Relaxed crystal structures

VWMn2Si8 (Pmmm), relaxed in r2SCAN:
{"group": "Pmmm", "cell": {"a": 4.399, "b": 4.403, "c": 7.573}, "sites": [["Mn", "1a", 0, 0, 0], ["W", "1f", 0.5, 0.5, 0], ["Mn", "1d", 0.5, 0, 0.5], ["V", "1g", 0, 0.5, 0.5], ["Si", "2q", 0, 0, 0.3392], ["Si", "2t", 0.5, 0.5, 0.3417], ["Si", "2s", 0.5, 0, 0.1676], ["Si", "2r", 0, 0.5, 0.1717]]}

Nb4MnAlSi2 (I4/mcm), relaxed in r2SCAN:
{"group": "I4/mcm", "cell": {"a": 10.003, "c": 5.006}, "sites": [["Nb", "16k", 0.0828, 0.2226, 0], ["Mn", "4b", 0, 0.5, 0.25], ["Al", "4a", 0, 0, 0.25], ["Si", "8h", 0.1536, 0.6536, 0]]}

Ti2Mo2MnAlSi2 (I4/m), relaxed in r2SCAN:
{"group": "I4/m", "cell": {"a": 9.728, "c": 4.897}, "sites": [["Ti", "8h", 0.0836, 0.2285, 0], ["Mo", "8h", 0.2734, 0.422, 0], ["Mn", "4d", 0, 0.5, 0.25], ["Al", "4e", 0, 0, 0.2525], ["Si", "8h", 0.1591, 0.6585, 0]]}

Nb4MnGaSi2 (I4/mcm), relaxed in r2SCAN:
{"group": "I4/mcm", "cell": {"a": 10.003, "c": 4.98}, "sites": [["Nb", "16k", 0.0818, 0.2229, 0], ["Mn", "4b", 0, 0.5, 0.25], ["Ga", "4a", 0, 0, 0.25], ["Si", "8h", 0.1541, 0.6541, 0]]}

Nb3MoMnBeSi2 (C2/m), relaxed in r2SCAN:
{"group": "I2/m", "cell": {"a": 9.705, "b": 4.85, "c": 9.784, "beta": 89.73}, "sites": [["Mo", "4i", 0.0789, 0, 0.2121], ["Nb", "4i", 0.7843, 0, 0.0816], ["Nb", "4i", 0.2864, 0, 0.4172], ["Nb", "4i", 0.5768, 0, 0.2879], ["Mn", "4h", 0.5, 0.2495, 0], ["Be", "4g", 0, 0.2396, 0], ["Si", "4i", 0.1521, 0, 0.6533], ["Si", "4i", 0.3421, 0, 0.1541]]}

V5MnBeSi (Pmm2), relaxed in r2SCAN:
{"group": "Pmm2", "cell": {"a": 4.595, "b": 4.609, "c": 4.635}, "sites": [["Be", "1a", 0, 0, 0.005], ["Si", "1d", 0.5, 0.5, 0.5073], ["Mn", "1b", 0, 0.5, 0.2524], ["V", "1b", 0, 0.5, 0.7608], ["V", "2e", 0.2524, 0, 0.504], ["V", "2h", 0.5, 0.2414, 0.0053]]}

Nb2Mo2MnBeAlSi (Fmmm), relaxed in r2SCAN:
{"group": "Fmmm", "cell": {"a": 13.908, "b": 13.835, "c": 4.796}, "sites": [["Mo", "16o", 0.1076, 0.1771, 0], ["Nb", "16o", 0.3156, 0.1042, 0], ["Mn", "8i", 0, 0, 0.258], ["Be", "8f", 0.25, 0.25, 0.25], ["Si", "8g", 0.1514, 0, 0], ["Al", "8h", 0, 0.3316, 0]]}

Nb2Mo2MnBeAlSi (Ima2), relaxed in r2SCAN:
{"group": "Ima2", "cell": {"a": 11.588, "b": 6.315, "c": 6.32}, "sites": [["Nb", "8c", 0.4, 0.6571, 0.166], ["Mo", "8c", 0.3923, 0.3211, 0.8293], ["Mn", "4b", 0.25, 0.0052, -0.0061], ["Al", "4a", 0, 0, 0.0116], ["Si", "4b", 0.25, 0.8798, 0.3658], ["Be", "4b", 0.25, 0.1352, 0.6217]]}

Nb2Mo2MnBeAlSi (P4/mbm), relaxed in r2SCAN:
{"group": "P4/mbm", "cell": {"a": 6.302, "c": 11.624}, "sites": [["Nb", "8k", 0.1684, 0.6684, 0.1567], ["Mo", "8k", 0.6653, 0.1653, 0.3629], ["Mn", "2a", 0, 0, 0], ["Mn", "2b", 0, 0, 0.5], ["Al", "4e", 0, 0, 0.2688], ["Si", "4g", 0.3675, 0.8675, 0], ["Be", "4h", 0.8729, 0.3729, 0.5]]}
